Relaxed structures from a DFT study of these cases:
- interstitial H in Ti2CN (I41/amd)
- a neutral C vacancy in Ti2CN (I41/amd); reconstructed, with one N atom moved from its own site to a site of C
- H trapped at a vacancy of C in Ti2CN (I41/amd)
- a neutral N vacancy in Ti2CN (I41/amd)
- H trapped at a vacancy of N in Ti2CN (I41/amd)
- a neutral Ti vacancy in Ti2CN (I41/amd)
- H trapped at a vacancy of Ti in Ti2CN (I41/amd)
- H migration by the interstitial mechanism in Ti2CN (I41/amd)

They can include metastable forms, forms that only their symmetry keeps from distorting, and reference structures, such as a clean host or a free molecule. Many lattices were held, and may come from another functional. Learned potentials proposed many of the starting structures, and made any amorphous part.

A supercell (31 C, 1 H, 32 N and 64 Ti atoms), relaxed in r2SCAN:
128
Lattice="-8.5547 -8.5547 0 8.5547 -8.5547 0 0 8.5547 8.5935" pbc="T T T"
Ti 0.022 -14.964 0.032
C -0.002 -12.837 0.001
Ti -4.286 -10.695 0.022
N -2.14 -10.695 0.002
Ti 0.007 -10.699 0.024
N 2.137 -10.694 0.006
Ti 4.147 -10.696 0.009
C -4.283 -8.557 0
C -0.002 -8.556 0
C 4.293 -8.566 0
N -6.422 -6.422 0
Ti -4.301 -6.412 0.022
Ti 0.022 -6.41 0.024
N 2.137 -6.417 0
Ti 4.254 -6.421 0.022
C -4.268 -4.267 0.001
C -0.011 -4.261 0.001
C 4.278 -4.276 0.001
H -2.131 -2.128 0.002
Ti 0.123 -2.142 0.017
N 2.135 -2.133 0.006
N -0.009 -0.008 0
Ti 0.001 -12.832 2.125
C -4.275 -10.694 2.146
C -0.005 -10.693 2.148
C 4.279 -10.694 2.143
Ti -4.279 -8.554 2.124
N -2.139 -8.559 2.149
Ti 0 -8.556 2.124
Ti 4.287 -8.571 2.112
C 4.275 -6.417 2.15
Ti -4.269 -4.262 2.113
N -2.14 -4.271 2.143
Ti -0.01 -4.261 2.114
Ti 4.275 -4.279 2.123
N 6.415 -4.275 2.15
C -0.004 -2.134 2.139
N -2.132 -0.01 2.135
Ti -0.009 -0.018 2.116
N 2.133 0.002 2.145
C 0 2.133 2.147
Ti -2.14 -10.694 2.173
Ti 2.137 -10.694 2.184
N 2.134 -8.553 2.151
Ti -6.417 -6.416 2.182
C -4.28 -6.418 2.151
Ti -2.14 -6.417 2.182
C 0 -6.418 2.152
Ti 2.138 -6.417 2.182
Ti 6.415 -6.418 2.181
N -6.421 -4.281 2.152
N 2.141 -4.28 2.152
Ti -2.14 -2.139 2.246
Ti 2.137 -2.14 2.182
Ti 0.007 -10.697 4.275
N 0.001 -8.552 4.307
Ti 2.137 -8.55 4.324
N 4.273 -8.553 4.297
Ti -2.139 -8.541 4.315
Ti -4.282 -6.415 4.273
C -2.139 -6.416 4.297
Ti 0.003 -6.412 4.27
C 2.137 -6.417 4.297
Ti 4.273 -6.417 4.272
Ti -6.419 -4.282 4.323
N -4.281 -4.28 4.298
Ti -2.139 -4.29 4.321
N 0.002 -4.282 4.299
Ti 2.138 -4.283 4.322
N 4.274 -4.28 4.294
Ti 6.415 -4.292 4.313
C -6.418 -2.139 4.298
Ti -4.291 -2.14 4.279
C -2.14 -2.14 4.292
Ti 0.011 -2.14 4.276
C 2.138 -2.139 4.297
Ti 4.267 -2.14 4.276
C 6.415 -2.139 4.302
Ti -2.142 0.011 4.32
N 0.003 0.002 4.286
Ti 2.141 0.004 4.323
N 4.273 0.001 4.293
C -2.139 2.136 4.297
Ti 0.003 2.139 4.271
C 2.138 2.138 4.297
N 0.001 4.274 4.296
Ti 6.415 -2.14 6.348
C 2.134 -8.554 6.447
Ti -2.138 -6.421 6.412
Ti 2.136 -6.416 6.413
N 4.274 -6.42 6.443
C -2.139 -4.275 6.447
C 2.136 -4.28 6.443
Ti -6.414 -2.14 6.414
N -4.276 -2.139 6.446
Ti -2.139 -2.14 6.42
N -0.004 -2.139 6.446
Ti 2.132 -2.141 6.412
N 4.278 -2.14 6.447
C -2.139 -0.004 6.446
C 2.136 0.001 6.442
Ti -2.139 2.143 6.411
N 0.001 2.135 6.444
Ti 2.136 2.139 6.413
N 4.274 2.141 6.444
C 2.137 4.275 6.444
Ti -0.017 -8.568 6.48
N 0.001 -6.422 6.45
Ti -4.276 -4.281 6.471
Ti -0.003 -4.279 6.472
Ti 4.291 -4.266 6.481
N 8.55 -2.132 6.455
Ti -4.275 0.003 6.468
Ti -0.004 0 6.47
Ti 4.292 -0.012 6.48
C 6.42 -0.009 6.459
C -2.139 4.284 6.456
Ti -0.015 4.291 6.483
N -2.134 -6.42 8.589
Ti -2.141 -4.293 8.571
Ti 2.135 -4.302 8.57
Ti -6.404 0.023 8.561
Ti -2.143 0.015 8.57
Ti 2.138 0.023 8.57
Ti 6.412 0.12 8.578
N -2.14 2.138 8.589
Ti -2.141 4.151 8.585
Ti 2.14 4.254 8.571

A supercell (32 C, 31 N and 64 Ti atoms), relaxed in r2SCAN:
127
Lattice="-8.5547 -8.5547 0 8.5547 -8.5547 0 0 8.5547 8.5935" pbc="T T T"
Ti 0.022 -14.973 0.021
C -4.277 -12.83 0.001
C -0.002 -12.83 0.001
Ti -4.283 -10.694 0.021
N -2.139 -10.694 0.001
Ti 0.004 -10.693 0.021
N 2.141 -10.694 0.004
Ti 4.154 -10.694 0.006
C -4.277 -8.557 0.001
C -0.002 -8.557 0.001
C 4.286 -8.566 0
Ti -4.301 -6.414 0.021
Ti 0.022 -6.414 0.021
Ti 4.254 -6.418 0.021
C -4.269 -4.267 0
C -0.01 -4.267 0.001
Ti 0.122 -2.139 0.006
N 2.135 -2.139 0.004
C -0.01 -0.011 0
Ti 0.001 -12.834 2.123
C -4.274 -10.693 2.147
C -0.005 -10.694 2.147
C 4.281 -10.693 2.142
Ti -4.28 -8.553 2.123
Ti 0.001 -8.553 2.123
Ti 4.287 -8.572 2.111
Ti -4.268 -4.261 2.111
N -2.139 -4.271 2.145
Ti -0.011 -4.261 2.111
Ti 4.274 -4.279 2.123
C -0.005 -2.139 2.142
N -2.139 -0.007 2.144
Ti -0.011 -0.017 2.111
Ti -2.139 -10.693 2.168
Ti 2.136 -10.694 2.183
N -2.139 -8.559 2.15
N 2.134 -8.552 2.152
Ti -6.417 -6.416 2.18
C -4.28 -6.417 2.15
Ti -2.14 -6.417 2.18
C 0.001 -6.417 2.151
Ti 2.138 -6.416 2.18
C 4.275 -6.415 2.151
Ti 6.415 -6.415 2.18
N -6.42 -4.28 2.152
N 2.141 -4.28 2.152
N 6.415 -4.273 2.15
Ti -2.139 -2.139 2.235
Ti 2.14 -2.139 2.183
N 2.141 0.002 2.152
C 0.001 2.139 2.15
Ti 0.008 -10.694 4.276
N -4.28 -8.553 4.293
N 0.001 -8.553 4.293
Ti 2.137 -8.551 4.321
N 4.274 -8.553 4.297
Ti -2.139 -8.54 4.312
Ti -4.281 -6.416 4.272
C -2.14 -6.416 4.297
Ti 0.002 -6.416 4.272
C 2.138 -6.416 4.297
Ti 4.274 -6.417 4.272
N -8.554 -4.279 4.293
Ti -6.417 -4.281 4.321
N -4.281 -4.28 4.297
Ti -2.139 -4.289 4.32
N 0.002 -4.279 4.297
Ti 2.138 -4.281 4.321
N 4.275 -4.279 4.293
Ti 6.415 -4.292 4.312
C -6.417 -2.139 4.298
Ti -4.291 -2.139 4.279
C -2.139 -2.139 4.286
Ti 0.012 -2.139 4.279
C 2.138 -2.139 4.298
Ti 4.268 -2.139 4.276
C 6.415 -2.139 4.309
Ti -2.139 0.011 4.32
N 0.002 0.002 4.297
Ti 2.138 0.003 4.321
C -2.139 2.138 4.297
Ti 0.002 2.138 4.272
C 2.138 2.138 4.297
C 2.138 -8.553 6.442
Ti -2.14 -6.419 6.413
N 0.002 -6.413 6.444
Ti 2.138 -6.416 6.413
C -2.139 -4.273 6.445
C 2.137 -4.279 6.442
Ti -6.411 -2.139 6.413
N -4.274 -2.139 6.445
Ti -2.139 -2.139 6.425
N -0.005 -2.139 6.445
Ti 2.132 -2.139 6.413
N 4.279 -2.139 6.448
Ti 6.415 -2.139 6.358
C -2.139 -0.005 6.445
C 2.137 0.002 6.442
N -4.281 2.135 6.443
Ti -2.139 2.141 6.413
N 0.002 2.135 6.443
Ti 2.138 2.138 6.413
N 4.274 2.142 6.443
C 2.139 4.275 6.442
N -0.003 6.416 6.448
Ti -0.017 -8.567 6.483
Ti -4.276 -4.283 6.471
Ti -0.003 -4.283 6.47
Ti 4.293 -4.265 6.483
Ti -4.276 0.005 6.471
Ti -0.003 0.005 6.471
Ti 4.293 -0.012 6.483
C 6.415 -0.008 6.454
C -2.139 4.285 6.454
Ti -0.017 4.289 6.483
Ti -2.14 -4.293 8.572
Ti 2.134 -4.302 8.571
Ti -6.413 0.024 8.571
Ti -2.139 0.016 8.572
Ti 2.134 0.024 8.571
Ti 6.415 0.12 8.588
N -6.417 2.138 8.593
N -2.14 2.142 8.589
N 2.138 2.138 8.593
N 6.415 2.135 8.589
Ti -2.139 4.158 8.588
Ti 2.142 4.253 8.571

A supercell (32 C, 31 N and 64 Ti atoms), relaxed in r2SCAN:
127
Lattice="-8.5547 -8.5547 0 8.5547 -8.5547 0 0 8.5547 8.5935" pbc="T T T"
Ti -0.002 -14.97 0.021
C -0.001 -12.834 0
N -6.404 -10.694 0
Ti -4.276 -10.694 0.007
N -2.143 -10.694 0.002
Ti -0.009 -10.694 0.003
N 2.139 -10.694 0.01
C 6.4 -10.693 0.011
C -4.278 -8.557 0.004
C -0.001 -8.553 0
C 4.27 -8.565 0.017
Ti 6.402 -8.573 0
C -8.55 -8.548 0.001
Ti -4.277 -6.411 0.001
Ti -0.002 -6.417 0.021
Ti 4.277 -6.421 0.001
C -4.284 -4.267 0.017
Ti -2.153 -4.259 0
C 0.005 -4.284 0.001
C 4.276 -4.275 0.004
Ti -0.009 -12.844 2.124
Ti -4.278 -8.541 2.124
Ti -0.009 -8.543 2.124
Ti 4.274 -8.471 2.137
C -4.279 -6.4 2.146
C 0 -6.416 2.15
C 4.276 -6.432 2.146
Ti -4.28 -4.362 2.137
Ti 0.01 -4.291 2.124
Ti 4.276 -4.291 2.124
C 4.277 -2.139 2.148
Ti 0.01 0.013 2.124
C 0 2.138 2.15
Ti -2.133 -10.693 2.169
C 0.014 -10.693 2.151
Ti 2.05 -10.694 2.159
N -2.142 -8.559 2.151
N 2.151 -8.57 2.15
Ti -6.428 -6.417 2.172
Ti -2.128 -6.416 2.17
Ti 2.126 -6.416 2.172
Ti 6.427 -6.416 2.17
N -6.403 -4.262 2.15
N -2.152 -4.27 2.158
N 2.141 -4.274 2.15
N 6.412 -4.274 2.151
Ti -2.052 -2.139 2.152
C -0.013 -2.139 2.156
Ti 2.132 -2.139 2.171
N -2.152 -0.008 2.157
N 2.141 -0.004 2.15
C -2.142 -10.694 4.288
Ti -0.001 -10.694 4.295
Ti -2.136 -8.554 4.323
N -0.003 -8.553 4.299
Ti 2.147 -8.571 4.307
Ti -4.278 -6.417 4.293
C -2.139 -6.417 4.298
Ti -0.001 -6.417 4.276
C 2.137 -6.416 4.298
Ti 4.276 -6.415 4.293
Ti -6.407 -4.261 4.307
N -4.278 -4.262 4.28
Ti -2.149 -4.26 4.305
N 0.002 -4.28 4.298
Ti 2.133 -4.28 4.322
N 4.277 -4.275 4.293
Ti 6.419 -4.278 4.322
C -6.404 -2.139 4.283
C -2.153 -2.139 4.291
Ti -0.001 -2.139 4.295
C 2.14 -2.139 4.293
Ti 4.278 -2.139 4.29
N -4.278 -0.016 4.28
Ti -2.149 -0.018 4.305
N 0.002 0.002 4.298
Ti 2.133 0.002 4.322
N 4.277 -0.003 4.293
C -2.139 2.139 4.298
Ti -0.001 2.139 4.276
C 2.137 2.138 4.298
N -0.003 4.275 4.299
Ti -4.277 -2.139 4.417
C 2.135 -8.552 6.444
C -2.137 -8.548 6.439
Ti -2.129 -6.417 6.426
N -0.001 -6.416 6.447
Ti 2.127 -6.417 6.423
C -2.137 -4.28 6.444
C 2.135 -4.28 6.444
N -8.55 -2.139 6.442
Ti -6.441 -2.139 6.433
N -4.277 -2.139 6.437
Ti -2.115 -2.139 6.434
N -0.001 -2.139 6.446
Ti 2.116 -2.139 6.427
N 4.27 -2.139 6.45
Ti 6.437 -2.139 6.44
C -2.137 0.002 6.444
C 2.135 0.002 6.444
N -4.279 2.137 6.446
Ti -2.129 2.139 6.426
N -0.001 2.139 6.447
Ti 2.127 2.139 6.423
N 4.276 2.139 6.446
C -2.137 4.27 6.439
C 2.136 4.275 6.444
Ti -0.001 -8.542 6.469
Ti -4.277 -4.3 6.464
Ti -0.002 -4.288 6.469
Ti 4.276 -4.304 6.456
Ti -4.277 0.022 6.464
Ti -0.002 0.011 6.469
Ti 4.276 0.026 6.456
Ti -0.001 4.264 6.469
Ti 4.275 -2.139 8.467
N -2.139 -6.402 8.591
N 2.137 -6.419 8.589
Ti -2.14 -4.281 8.57
Ti 2.151 -4.264 8.584
Ti -6.417 0.003 8.569
Ti -2.14 0.003 8.57
Ti 2.151 -0.014 8.584
N -2.139 2.124 8.591
N 2.137 2.141 8.589
Ti 2.138 4.274 8.569
Ti 0.002 6.416 8.591

A supercell (32 C, 31 N and 64 Ti atoms), relaxed in r2SCAN:
127
Lattice="-8.5547 -8.5547 0 8.5547 -8.5547 0 0 8.5547 8.5935" pbc="T T T"
Ti -0.001 -14.885 0.012
C 0 -12.847 0.003
Ti -4.269 -10.707 0.024
Ti -0.003 -10.708 0.025
Ti 4.271 -10.707 0.016
C -0.001 -8.555 0
Ti -4.27 -6.404 0.025
Ti -0.001 -6.403 0.026
Ti 4.266 -6.4 0.025
C -4.283 -4.282 0
C 0.005 -4.267 0.003
C 4.276 -4.278 0
Ti 0.005 -2.223 0.004
Ti -0.001 -12.837 2.148
C -0.001 -10.691 2.146
Ti -4.27 -8.557 2.144
N -2.138 -8.556 2.149
Ti -0.001 -8.556 2.142
N 2.136 -8.555 2.148
Ti 4.266 -8.555 2.144
C -4.278 -6.415 2.149
C 0 -6.419 2.146
C 4.275 -6.415 2.149
Ti -4.28 -4.277 2.127
Ti 0.002 -4.272 2.147
Ti 4.277 -4.275 2.128
Ti -2.126 -2.127 2.137
C 0.005 -2.123 2.136
C 4.277 -2.14 2.149
N -2.129 0.008 2.146
N 2.126 0 2.139
C 0 2.122 2.131
Ti -2.139 -10.701 2.169
Ti 2.139 -10.699 2.171
Ti -6.431 -6.428 2.158
Ti -2.138 -6.407 2.17
Ti 2.137 -6.41 2.173
Ti 6.429 -6.428 2.156
N -6.416 -4.275 2.152
N -2.14 -4.287 2.158
N 2.14 -4.28 2.153
N 6.414 -4.274 2.154
C -4.283 -2.139 2.153
Ti 2.124 -2.127 2.156
Ti 0 -0.001 2.271
Ti -0.003 -10.717 4.278
Ti -2.164 -8.557 4.31
N -0.001 -8.555 4.307
Ti 2.162 -8.556 4.311
N 4.277 -8.554 4.295
C -6.414 -6.414 4.297
Ti -4.278 -6.404 4.272
C -2.142 -6.414 4.299
Ti -0.001 -6.392 4.277
C 2.14 -6.414 4.298
Ti 4.276 -6.403 4.273
C 6.413 -6.415 4.299
Ti -6.405 -4.276 4.319
N -4.278 -4.278 4.294
Ti -2.15 -4.275 4.316
N 0 -4.279 4.295
Ti 2.148 -4.277 4.32
N 4.276 -4.278 4.296
Ti 6.405 -4.274 4.32
Ti -4.276 -2.151 4.272
Ti -0.003 -2.164 4.284
Ti 4.28 -2.151 4.274
C -6.414 -2.141 4.297
C -2.141 -2.14 4.305
C 2.14 -2.141 4.297
C 6.414 -2.141 4.292
Ti -2.161 -0.003 4.312
N 0 0 4.287
Ti 2.159 -0.001 4.314
N 4.277 0.001 4.297
Ti -0.001 2.164 4.283
N 0 4.278 4.296
Ti -0.001 -8.555 6.325
Ti -2.13 -6.432 6.437
Ti 2.129 -6.432 6.435
C -2.14 -4.277 6.443
Ti -0.002 -4.275 6.449
C 2.138 -4.277 6.444
Ti -6.426 -2.123 6.436
N -4.274 -2.14 6.442
Ti -2.144 -2.142 6.424
N -0.002 -2.136 6.448
Ti 2.145 -2.141 6.423
N 4.266 -2.14 6.438
Ti -4.278 -0.002 6.448
C -2.137 0 6.447
C 2.135 0 6.447
Ti 4.276 0.001 6.448
N -4.275 2.14 6.443
Ti -2.143 2.143 6.423
N -0.001 2.135 6.449
Ti 2.142 2.141 6.42
N 4.274 2.14 6.443
C -2.139 4.271 6.439
Ti 0 4.274 6.45
C 2.139 4.276 6.443
C -2.126 -8.549 6.453
N -0.001 -6.432 6.461
Ti -4.277 -4.276 6.466
Ti 4.277 -4.278 6.467
N -8.547 -2.124 6.455
Ti 6.425 -2.124 6.458
C -6.43 0 6.458
Ti -0.001 -0.001 6.453
N -2.126 -6.42 8.592
Ti -2.151 -4.275 8.572
Ti 2.147 -4.276 8.57
N -6.418 -2.124 8.592
N -2.136 -2.134 8.592
N 2.124 -2.134 8.591
C 6.43 -2.121 8.592
Ti -6.328 -0.001 8.582
C -4.294 0 8.591
Ti -2.145 -0.003 8.572
Ti 2.141 -0.002 8.57
C 4.288 0.006 8.591
Ti 6.327 0.005 8.591
N -6.43 2.123 8.592
N -2.136 2.124 8.592
N 2.135 2.135 8.592
Ti -2.15 4.278 8.58
Ti 2.152 4.275 8.57

A supercell (32 C, 1 H, 31 N and 64 Ti atoms), relaxed in r2SCAN:
128
Lattice="-8.5547 -8.5547 0 8.5547 -8.5547 0 0 8.5547 8.5935" pbc="T T T"
Ti 0.022 -14.974 0.021
C -0.002 -12.831 0
Ti -4.285 -10.694 0.021
N -2.139 -10.694 0.001
Ti 0.006 -10.694 0.021
N 2.137 -10.694 0.005
Ti 4.148 -10.694 0.009
C -4.277 -8.557 0
C -0.002 -8.557 0
C 4.286 -8.566 0
Ti -4.301 -6.413 0.021
Ti 0.022 -6.413 0.021
Ti 4.254 -6.42 0.021
C -4.268 -4.267 0
C -0.011 -4.267 0
C 4.278 -4.276 0
H -2.143 -2.139 0.002
Ti 0.128 -2.139 0.009
N 2.139 -2.139 0.005
C -0.011 -0.011 0
Ti 0.001 -12.834 2.123
C -4.274 -10.694 2.147
C -0.005 -10.694 2.147
C 4.279 -10.693 2.143
Ti -4.28 -8.553 2.123
N -2.139 -8.558 2.15
Ti 0.001 -8.553 2.123
Ti 4.286 -8.57 2.112
Ti -4.269 -4.262 2.113
N -2.139 -4.27 2.143
Ti -0.01 -4.262 2.113
Ti 4.275 -4.279 2.123
N 6.415 -4.274 2.15
C -0.003 -2.139 2.143
N -2.139 -0.008 2.143
Ti -0.01 -0.016 2.112
Ti -2.139 -10.694 2.17
Ti 2.137 -10.694 2.182
N -6.413 -8.552 2.152
N 2.134 -8.552 2.152
Ti -6.417 -6.416 2.18
C -4.279 -6.417 2.15
Ti -2.139 -6.415 2.18
C 0.001 -6.417 2.15
Ti 2.138 -6.416 2.18
C 4.275 -6.416 2.15
Ti 6.415 -6.417 2.18
N -6.42 -4.28 2.152
N 2.142 -4.28 2.152
Ti -2.139 -2.139 2.246
Ti 2.139 -2.139 2.182
C 0 2.139 2.15
Ti 0.008 -10.694 4.276
N -4.28 -8.553 4.293
N 0.002 -8.553 4.294
Ti 2.137 -8.551 4.322
N 4.274 -8.552 4.297
Ti -2.139 -8.54 4.312
Ti -4.281 -6.415 4.272
C -2.139 -6.415 4.297
Ti 0.003 -6.415 4.272
C 2.138 -6.416 4.297
Ti 4.273 -6.417 4.272
N -8.553 -4.28 4.293
Ti -6.418 -4.282 4.322
N -4.281 -4.28 4.297
Ti -2.139 -4.29 4.32
N 0.002 -4.28 4.297
Ti 2.139 -4.282 4.322
N 4.274 -4.28 4.293
Ti 6.415 -4.292 4.312
C -6.417 -2.139 4.297
Ti -4.291 -2.139 4.278
C -2.139 -2.139 4.291
Ti 0.012 -2.139 4.278
C 2.138 -2.139 4.297
Ti 4.268 -2.139 4.275
C 6.415 -2.139 4.303
Ti -2.139 0.012 4.32
N 0.002 0.002 4.297
Ti 2.139 0.004 4.322
C -2.139 2.137 4.297
Ti 0.003 2.137 4.272
C 2.138 2.138 4.297
Ti 6.415 -2.139 6.347
C 2.139 -8.553 6.442
Ti -2.139 -6.421 6.412
N 0.002 -6.414 6.443
Ti 2.138 -6.416 6.413
N 4.274 -6.419 6.443
C -2.139 -4.274 6.445
C 2.137 -4.279 6.442
Ti -6.412 -2.139 6.413
N -4.275 -2.139 6.446
Ti -2.139 -2.139 6.422
N -0.004 -2.139 6.445
Ti 2.133 -2.139 6.413
N 4.278 -2.139 6.446
C -2.139 -0.004 6.445
C 2.137 0.001 6.442
Ti -2.139 2.143 6.412
N 0.002 2.136 6.443
Ti 2.138 2.138 6.413
N 4.274 2.141 6.443
C 2.139 4.275 6.442
N -0.002 6.416 6.447
Ti -0.015 -8.566 6.481
Ti -4.276 -4.281 6.471
Ti -0.003 -4.281 6.471
Ti 4.291 -4.266 6.481
Ti -4.276 0.003 6.471
Ti -0.003 0.003 6.471
Ti 4.291 -0.012 6.481
C 6.415 -0.008 6.454
C -2.139 4.285 6.454
Ti -0.015 4.288 6.481
N -2.139 -6.416 8.588
Ti -2.139 -4.295 8.571
Ti 2.135 -4.302 8.571
Ti -6.413 0.024 8.571
Ti -2.139 0.017 8.571
Ti 2.135 0.024 8.571
Ti 6.415 0.124 8.585
N -6.417 2.138 8.592
N -2.139 2.138 8.588
N 2.138 2.138 8.592
Ti -2.139 4.152 8.585
Ti 2.141 4.253 8.571

A supercell (32 C, 32 N and 63 Ti atoms), relaxed in r2SCAN:
127
Lattice="-8.5547 -8.5547 0 8.5547 -8.5547 0 0 8.5547 8.5935" pbc="T T T"
Ti 0 -14.95 0.015
C 0 -12.835 0.001
Ti -4.252 -10.693 0.017
Ti 0 -10.693 0.014
Ti 4.252 -10.693 0.017
C -4.276 -8.552 0.002
C 0 -8.552 0.001
C 4.276 -8.552 0.002
Ti -4.277 -6.416 0.02
Ti 0 -6.437 0.015
Ti 4.278 -6.416 0.02
C -4.279 -4.28 0.002
C 4.279 -4.28 0.002
Ti 0 -12.824 2.126
C 0 -10.693 2.14
Ti -4.279 -8.561 2.121
Ti 0 -8.563 2.126
Ti 4.279 -8.561 2.121
C -4.277 -6.416 2.148
C 0 -6.413 2.15
C 4.277 -6.416 2.148
Ti -4.275 -4.271 2.121
N -2.132 -4.272 2.14
N 2.133 -4.272 2.139
Ti 4.275 -4.271 2.121
Ti 0 -4.24 2.078
Ti -2.094 -2.138 2.118
Ti 2.095 -2.139 2.118
N -2.132 -0.005 2.14
Ti 0 -0.038 2.078
N 2.133 -0.005 2.14
C 0 2.135 2.15
Ti -2.134 -10.693 2.168
Ti 2.134 -10.693 2.168
N -2.14 -8.553 2.152
N 2.14 -8.553 2.152
Ti -6.422 -6.424 2.162
Ti -2.132 -6.407 2.162
Ti 2.133 -6.408 2.162
Ti 6.422 -6.424 2.162
N -6.415 -4.279 2.152
N 6.415 -4.279 2.152
C -4.279 -2.139 2.152
C 0 -2.139 2.216
C 4.28 -2.139 2.152
Ti 0 -10.693 4.258
N -4.277 -8.555 4.295
Ti -2.132 -8.563 4.325
N 0 -8.55 4.291
Ti 2.133 -8.563 4.325
Ti -4.277 -6.416 4.275
C -2.138 -6.415 4.298
Ti 0 -6.417 4.276
C 2.138 -6.415 4.298
Ti 4.277 -6.416 4.275
N -8.555 -4.282 4.291
Ti -6.422 -4.269 4.325
N -4.277 -4.277 4.295
Ti -2.13 -4.27 4.315
N 0 -4.28 4.299
Ti 2.13 -4.27 4.315
N 4.277 -4.277 4.295
Ti 6.422 -4.269 4.325
C -6.414 -2.139 4.298
Ti -4.277 -2.139 4.273
C -2.14 -2.139 4.297
Ti 0 -2.139 4.298
C 2.14 -2.139 4.297
Ti 4.278 -2.139 4.273
C 6.414 -2.139 4.298
N -4.277 0 4.295
Ti -2.13 -0.007 4.315
N 0 0.003 4.299
Ti 2.13 -0.007 4.315
C -2.138 2.138 4.298
Ti 0 2.14 4.276
C 2.138 2.138 4.298
N 0 -10.693 6.358
Ti -2.132 -6.425 6.432
N 0 -6.417 6.446
Ti 2.132 -6.425 6.432
C -2.14 -4.28 6.441
C 2.14 -4.28 6.441
N -4.27 -2.139 6.448
Ti -2.137 -2.139 6.428
N 0 -2.139 6.448
Ti 2.138 -2.139 6.428
N 4.271 -2.139 6.447
C -2.14 0.003 6.441
C 2.14 0.003 6.441
N -4.277 2.139 6.45
Ti -2.132 2.147 6.432
N 0 2.139 6.446
Ti 2.132 2.147 6.432
N 4.277 2.139 6.45
Ti 0 -8.596 6.502
Ti -4.281 -4.266 6.475
Ti 0 -4.272 6.471
Ti 4.282 -4.266 6.475
Ti -6.473 -2.139 6.472
Ti 6.473 -2.139 6.472
C -6.423 -0.007 6.451
Ti -4.281 -0.011 6.475
Ti 0 -0.005 6.471
Ti 4.282 -0.011 6.475
C 6.424 -0.007 6.451
C -2.131 4.284 6.451
Ti 0 4.319 6.502
C 2.131 4.285 6.451
C 0 -8.509 8.59
N -2.141 -6.412 8.592
N 2.141 -6.412 8.592
Ti -2.133 -4.274 8.573
Ti 2.134 -4.274 8.573
N -6.311 -2.139 8.589
N -2.13 -2.139 8.59
N 2.13 -2.139 8.59
N 6.312 -2.139 8.589
Ti -6.454 -0.056 8.58
Ti 6.454 -0.056 8.58
Ti -2.133 -0.003 8.573
Ti 2.134 -0.003 8.573
N -2.141 2.135 8.592
N 2.141 2.135 8.592
C 0 4.231 8.59
Ti -2.101 4.333 8.58
Ti 2.101 4.333 8.581

A supercell (32 C, 1 H, 32 N and 63 Ti atoms), relaxed in r2SCAN:
128
Lattice="-8.5547 -8.5547 0 8.5547 -8.5547 0 0 8.5547 8.5935" pbc="T T T"
C -0.001 -17.059 0.009
Ti -0.001 -14.942 0.008
N -6.316 -10.693 0.008
Ti -4.246 -10.693 0.012
Ti 0 -10.693 0.014
Ti 4.244 -10.693 0.012
N 6.315 -10.693 0.008
C -4.274 -8.552 0.001
C 4.274 -8.552 0.001
Ti -4.278 -6.416 0.017
Ti 0 -6.445 0.008
Ti 4.277 -6.416 0.017
C -4.281 -4.281 0.001
C 0 -4.327 0.009
C 4.28 -4.28 0.001
H 0 -2.141 1.077
C 0 -14.968 2.149
Ti 0 -12.825 2.127
C 0 -10.693 2.139
N -6.418 -8.555 2.142
Ti -4.272 -8.554 2.121
Ti -0.001 -8.562 2.127
Ti 4.271 -8.554 2.121
N 6.417 -8.555 2.142
C -4.278 -6.416 2.149
C 0 -6.419 2.149
C 4.277 -6.416 2.149
Ti -4.284 -4.279 2.121
N -2.138 -4.277 2.142
Ti 0 -4.306 2.079
N 2.137 -4.277 2.142
Ti 4.283 -4.279 2.121
Ti -2.166 -2.139 2.128
Ti 2.165 -2.138 2.128
Ti -0.001 0.029 2.08
Ti -2.136 -10.694 2.172
Ti 2.135 -10.693 2.172
N -2.138 -8.556 2.152
N 2.137 -8.556 2.153
Ti -6.415 -6.417 2.165
Ti -2.141 -6.415 2.165
Ti 2.14 -6.416 2.165
Ti 6.414 -6.417 2.165
N -6.418 -4.277 2.153
N 6.417 -4.277 2.153
C -4.285 -2.139 2.156
C 0 -2.139 2.183
C 4.284 -2.139 2.156
N 0 -12.833 4.293
Ti 0 -10.693 4.261
N -4.275 -8.554 4.297
Ti -2.135 -8.561 4.33
N 0 -8.554 4.292
Ti 2.134 -8.561 4.33
N 4.274 -8.554 4.297
Ti -4.278 -6.416 4.279
C -2.139 -6.418 4.299
Ti 0 -6.422 4.28
C 2.138 -6.418 4.299
Ti 4.277 -6.416 4.279
Ti -6.421 -4.271 4.33
N -4.281 -4.278 4.297
Ti -2.134 -4.273 4.311
N 0 -4.278 4.287
Ti 2.134 -4.273 4.311
N 4.28 -4.278 4.297
Ti 6.42 -4.271 4.33
C -6.418 -2.139 4.301
Ti -4.284 -2.139 4.282
C -2.141 -2.139 4.287
Ti 0 -2.139 4.264
C 2.14 -2.139 4.288
Ti 4.284 -2.139 4.282
C 6.417 -2.139 4.301
Ti -2.134 -0.004 4.31
N 0 0 4.288
Ti 2.134 -0.004 4.311
C -2.139 2.14 4.299
Ti 0 2.145 4.28
C 2.138 2.14 4.299
N -0.001 -10.693 6.368
Ti -2.133 -6.423 6.431
N 0 -6.417 6.446
Ti 2.133 -6.424 6.431
C -2.139 -4.279 6.438
C 2.139 -4.279 6.438
N -4.271 -2.139 6.448
Ti -2.136 -2.139 6.419
N 0 -2.139 6.426
Ti 2.136 -2.139 6.419
N 4.271 -2.139 6.448
C -2.139 0.001 6.438
C 2.139 0.001 6.438
N -4.278 2.139 6.45
Ti -2.134 2.146 6.431
N 0 2.14 6.446
Ti 2.133 2.146 6.431
N 4.277 2.139 6.45
Ti 0 -8.595 6.504
Ti -4.282 -4.267 6.475
Ti 0 -4.271 6.463
Ti 4.281 -4.267 6.475
Ti -6.472 -2.139 6.477
Ti 6.471 -2.139 6.477
C -6.424 -0.007 6.454
Ti -4.282 -0.011 6.475
Ti 0 -0.007 6.463
Ti 4.281 -0.011 6.475
C 6.423 -0.007 6.454
C -2.131 4.284 6.454
Ti 0 4.317 6.504
C 2.13 4.285 6.454
N -2.142 -6.409 8.59
N 2.141 -6.409 8.59
Ti -2.135 -4.274 8.568
C 0 -4.276 8.591
Ti 2.134 -4.274 8.568
N -2.127 -2.139 8.587
N 2.126 -2.139 8.587
Ti -6.446 -0.046 8.584
Ti -2.135 -0.003 8.568
C 0 -0.002 8.591
Ti 2.134 -0.003 8.568
Ti 6.444 -0.046 8.584
N -2.142 2.132 8.59
N 2.141 2.132 8.59
Ti -2.11 4.323 8.584
Ti 2.109 4.323 8.584
